Relaxed structures: P6/mmm ThNi2(0001) on F-43m BeTe(111)B

4 cells of ThNi2(0001) on 4 of BeTe(111)B, with [2-1-10] along [10-1]; the film is strained by −1.8% and −1.8% in the plane and +2.4% along its normal. The learned potential PET-MAD placed the film on the substrate, for up to three pairs of terminations. DFT then relaxed up to 6 Å on each side of the interface, with the rest of the substrate held and the rest of the film rigid, and the same atoms of each slab alone.

The interface (28 Be, 32 Ni, 28 Te and 16 Th atoms), relaxed in r2SCAN+rVV10:
104
Lattice="7.983 0 0 -3.9915 6.9135 0 0 0 50.4" pbc="T T F"
Te 5.963 3.17 6.696
Be 5.987 3.401 8.905
Be 1.998 3.535 9.743
Be 0.058 6.884 9.76
Be 3.943 6.885 9.758
Te 2.001 1.167 9.944
Te -0.06 4.577 10.004
Te 4.057 4.577 10.01
Te 5.992 1.202 10.072
Be 1.995 1.154 12.536
Be 5.987 1.15 12.547
Be -0.003 4.609 12.516
Be 3.993 4.609 12.519
Te 0 2.304 13.309
Te 3.991 2.304 13.309
Te -1.996 5.761 13.309
Te 1.996 5.761 13.309
Be 0 2.304 15.753
Be 3.991 2.304 15.753
Be -1.996 5.761 15.753
Be 1.996 5.761 15.753
Te 0 0 16.568
Te 3.991 0 16.568
Te -1.996 3.457 16.568
Te 1.996 3.457 16.568
Be 0 0 19.012
Be 3.991 0 19.012
Be -1.996 3.457 19.012
Be 1.996 3.457 19.012
Te 1.996 1.152 19.827
Te 5.987 1.152 19.827
Te 0 4.609 19.827
Te 3.991 4.609 19.827
Be 1.996 1.152 22.271
Be 5.987 1.152 22.271
Be 0 4.609 22.271
Be 3.991 4.609 22.271
Te 0 2.304 23.086
Te 3.991 2.304 23.086
Te -1.996 5.761 23.086
Te 1.996 5.761 23.086
Be -0.008 2.371 25.511
Be -1.943 5.73 25.511
Be 1.934 5.735 25.511
Be 3.982 2.31 25.65
Te 7.978 0.003 26.13
Te -1.954 3.489 26.435
Te 1.933 3.493 26.429
Te -0.008 6.861 26.435
Be -3.989 6.911 28.445
Be -1.11 3.971 29.038
Be 1.106 3.969 29.028
Be -0.003 5.888 29.036
Te 2.039 1.199 29.255
Te 5.929 1.187 29.267
Te 3.974 4.547 29.257
Ni -0.003 2.416 30.205
Ni -1.905 5.708 30.236
Ni 1.897 5.708 30.203
Ni 7.975 0.005 30.59
Ni 3.985 0.407 30.781
Ni 2.336 3.259 30.804
Ni 5.633 3.258 30.787
Th -0.005 4.611 31.997
Ni 4.01 2.293 32.433
Th 1.763 1.006 32.574
Th 6.238 1 32.59
Th 3.995 4.884 32.573
Ni 2.075 3.409 34.082
Ni 5.942 3.419 34.132
Ni 3.999 0.06 34.162
Ni 0.024 2.402 34.479
Ni -1.912 5.71 34.473
Ni 1.922 5.689 34.482
Ni -3.987 6.91 34.687
Ni 4.002 2.305 34.779
Th 2.005 1.148 36.331
Th 5.997 1.148 36.331
Th 0.01 4.605 36.331
Th 4.001 4.605 36.331
Ni 0.01 2.3 38.256
Ni 4.001 2.3 38.256
Ni -1.986 3.453 38.256
Ni 2.005 3.453 38.256
Ni -1.986 5.757 38.256
Ni 2.005 5.757 38.256
Ni -3.982 6.909 38.256
Ni 0.01 6.909 38.256
Th 1.998 1.146 40.109
Th 5.989 1.146 40.109
Th 0.002 4.603 40.109
Th 3.994 4.603 40.109
Ni -1.979 3.449 42.149
Ni 2.012 3.449 42.149
Ni -3.975 6.906 42.149
Ni 0.017 6.906 42.149
Ni 0.017 2.297 42.164
Ni 4.009 2.297 42.164
Ni -1.978 5.754 42.164
Ni 2.013 5.754 42.164
Th 2.01 1.145 43.753
Th 6.002 1.145 43.753
Th 0.014 4.601 43.753
Th 4.006 4.601 43.753

The strained slab of P6/mmm ThNi2(0001) alone (32 Ni and 16 Th atoms), relaxed in r2SCAN+rVV10:
48
Lattice="7.983 0 0 -3.9915 6.9135 0 0 0 26.88" pbc="T T F"
Ni 3.981 0.006 6.902
Ni 7.973 0.006 6.902
Ni -0.006 2.308 6.902
Ni 3.986 2.308 6.902
Ni 1.986 3.463 6.902
Ni 5.977 3.463 6.902
Ni -2.001 5.765 6.902
Ni 1.99 5.765 6.902
Th 1.989 1.159 8.631
Th 5.98 1.159 8.631
Th -0.007 4.615 8.631
Th 3.985 4.615 8.631
Ni 3.979 0.013 10.677
Ni 7.97 0.013 10.677
Ni 0 2.31 10.677
Ni 3.992 2.31 10.677
Ni 1.983 3.47 10.677
Ni 5.975 3.47 10.677
Ni -1.996 5.767 10.677
Ni 1.996 5.767 10.677
Th 1.988 1.163 12.539
Th 5.979 1.163 12.539
Th -0.008 4.62 12.539
Th 3.983 4.62 12.539
Ni 3.983 0.011 14.464
Ni 7.975 0.011 14.464
Ni -0.008 2.315 14.464
Ni 3.983 2.315 14.464
Ni 1.988 3.467 14.464
Ni 5.979 3.467 14.464
Ni -2.004 5.772 14.464
Ni 1.988 5.772 14.464
Th 1.98 1.161 16.317
Th 5.971 1.161 16.317
Th -0.016 4.617 16.317
Th 3.976 4.617 16.317
Ni -0.001 0.007 18.358
Ni 3.99 0.007 18.358
Ni 0 2.312 18.372
Ni 3.991 2.312 18.372
Ni -1.997 3.464 18.358
Ni 1.995 3.464 18.358
Ni -1.996 5.769 18.372
Ni 1.995 5.769 18.372
Th 1.992 1.159 19.961
Th 5.984 1.159 19.961
Th -0.004 4.616 19.961
Th 3.988 4.616 19.961

The interface (28 Be, 32 Ni, 28 Te and 16 Th atoms), relaxed in r2SCAN+rVV10:
104
Lattice="7.983 0 0 -3.9915 6.9135 0 0 0 51.2" pbc="T T F"
Te 5.963 3.17 6.574
Be 5.987 3.401 8.783
Be 1.998 3.535 9.621
Be 0.058 6.884 9.639
Be 3.943 6.885 9.637
Te 2.001 1.167 9.823
Te -0.06 4.577 9.882
Te 4.057 4.577 9.889
Te 5.992 1.202 9.951
Be 1.995 1.154 12.414
Be 5.987 1.15 12.425
Be -0.003 4.609 12.395
Be 3.993 4.609 12.397
Te 0 2.304 13.187
Te 3.991 2.304 13.187
Te -1.996 5.761 13.187
Te 1.996 5.761 13.187
Be 0 2.304 15.632
Be 3.991 2.304 15.632
Be -1.996 5.761 15.632
Be 1.996 5.761 15.632
Te 0 0 16.446
Te 3.991 0 16.446
Te -1.996 3.457 16.446
Te 1.996 3.457 16.446
Be 0 0 18.891
Be 3.991 0 18.891
Be -1.996 3.457 18.891
Be 1.996 3.457 18.891
Te 1.996 1.152 19.705
Te 5.987 1.152 19.705
Te 0 4.609 19.705
Te 3.991 4.609 19.705
Be 1.996 1.152 22.15
Be 5.987 1.152 22.15
Be 0 4.609 22.15
Be 3.991 4.609 22.15
Te 0 2.304 22.964
Te 3.991 2.304 22.964
Te -1.996 5.761 22.964
Te 1.996 5.761 22.964
Be 0.001 2.345 25.404
Be -1.931 5.795 25.402
Be 1.931 5.797 25.401
Be 3.991 2.272 25.471
Te 0 0.017 26.121
Te -1.967 3.497 26.243
Te 1.962 3.498 26.249
Te -0.002 6.904 26.278
Be -0.005 0.084 28.512
Be -1.738 3.561 28.724
Be 1.72 3.551 28.73
Te 2.065 1.135 29.234
Te 5.91 1.141 29.233
Te 3.986 4.624 29.226
Be -0.012 4.63 29.567
Th 0 2.54 31.357
Th 3.979 2.341 31.63
Th -1.99 5.798 31.551
Th 1.968 5.793 31.568
Ni -0.007 0.11 33.186
Ni -1.993 3.498 33.328
Ni 2.005 3.518 33.328
Ni 3.99 0.073 33.384
Ni 1.973 1.221 33.387
Ni 5.998 1.215 33.405
Ni 4.006 4.706 33.426
Ni -0.008 4.664 33.47
Th -0.003 2.349 35.291
Th 3.98 2.356 35.331
Th -2.006 5.81 35.316
Th 1.983 5.807 35.327
Ni -0.012 0.048 37.249
Ni 3.98 0.048 37.249
Ni 1.984 1.201 37.249
Ni 5.975 1.201 37.249
Ni -2.007 3.505 37.249
Ni 1.984 3.505 37.249
Ni -0.012 4.657 37.249
Ni 3.98 4.657 37.249
Th -0.012 2.353 39.173
Th 3.98 2.353 39.173
Th -2.008 5.81 39.173
Th 1.984 5.81 39.173
Ni -0.009 0.044 41.036
Ni 3.982 0.044 41.036
Ni 1.986 1.196 41.034
Ni 5.978 1.196 41.034
Ni -2.005 3.501 41.036
Ni 1.986 3.501 41.036
Ni -0.01 4.653 41.034
Ni 3.982 4.653 41.034
Th -0.003 2.351 43.042
Th 3.989 2.351 43.042
Th -1.999 5.808 43.042
Th 1.993 5.808 43.042
Ni -0.006 0.041 44.794
Ni 3.985 0.041 44.794
Ni 1.99 1.194 44.796
Ni 5.981 1.194 44.796
Ni -2.002 3.498 44.794
Ni 1.99 3.498 44.794
Ni -0.006 4.65 44.796
Ni 3.986 4.65 44.796

The strained slab of P6/mmm ThNi2(0001) alone (32 Ni and 16 Th atoms), relaxed in r2SCAN+rVV10:
48
Lattice="7.983 0 0 -3.9915 6.9135 0 0 0 26.88" pbc="T T F"
Th -0.006 2.317 6.872
Th 3.986 2.317 6.872
Th -2.001 5.773 6.872
Th 1.99 5.773 6.872
Ni -0.009 0.014 8.47
Ni 3.983 0.014 8.47
Ni 1.993 1.163 8.469
Ni 5.985 1.163 8.469
Ni -2.004 3.471 8.47
Ni 1.987 3.471 8.47
Ni -0.003 4.62 8.469
Ni 3.989 4.62 8.469
Th -0.006 2.318 10.491
Th 3.985 2.318 10.491
Th -2.002 5.775 10.491
Th 1.989 5.775 10.491
Ni -0.005 0.016 12.416
Ni 3.987 0.016 12.416
Ni 1.991 1.168 12.416
Ni 5.983 1.168 12.416
Ni -2 3.472 12.416
Ni 1.991 3.472 12.416
Ni -0.005 4.625 12.416
Ni 3.987 4.625 12.416
Th -0.005 2.32 14.341
Th 3.987 2.32 14.341
Th -2 5.777 14.341
Th 1.991 5.777 14.341
Ni -0.002 0.011 16.204
Ni 3.99 0.011 16.204
Ni 1.993 1.164 16.201
Ni 5.985 1.164 16.201
Ni -1.998 3.468 16.204
Ni 1.994 3.468 16.204
Ni -0.002 4.62 16.201
Ni 3.989 4.62 16.201
Th 0.004 2.319 18.21
Th 3.996 2.319 18.21
Th -1.992 5.775 18.21
Th 2 5.775 18.21
Ni 0.001 0.008 19.961
Ni 3.992 0.008 19.961
Ni 1.997 1.161 19.963
Ni 5.988 1.161 19.963
Ni -1.995 3.465 19.961
Ni 1.997 3.465 19.961
Ni 0.001 4.618 19.963
Ni 3.993 4.618 19.963
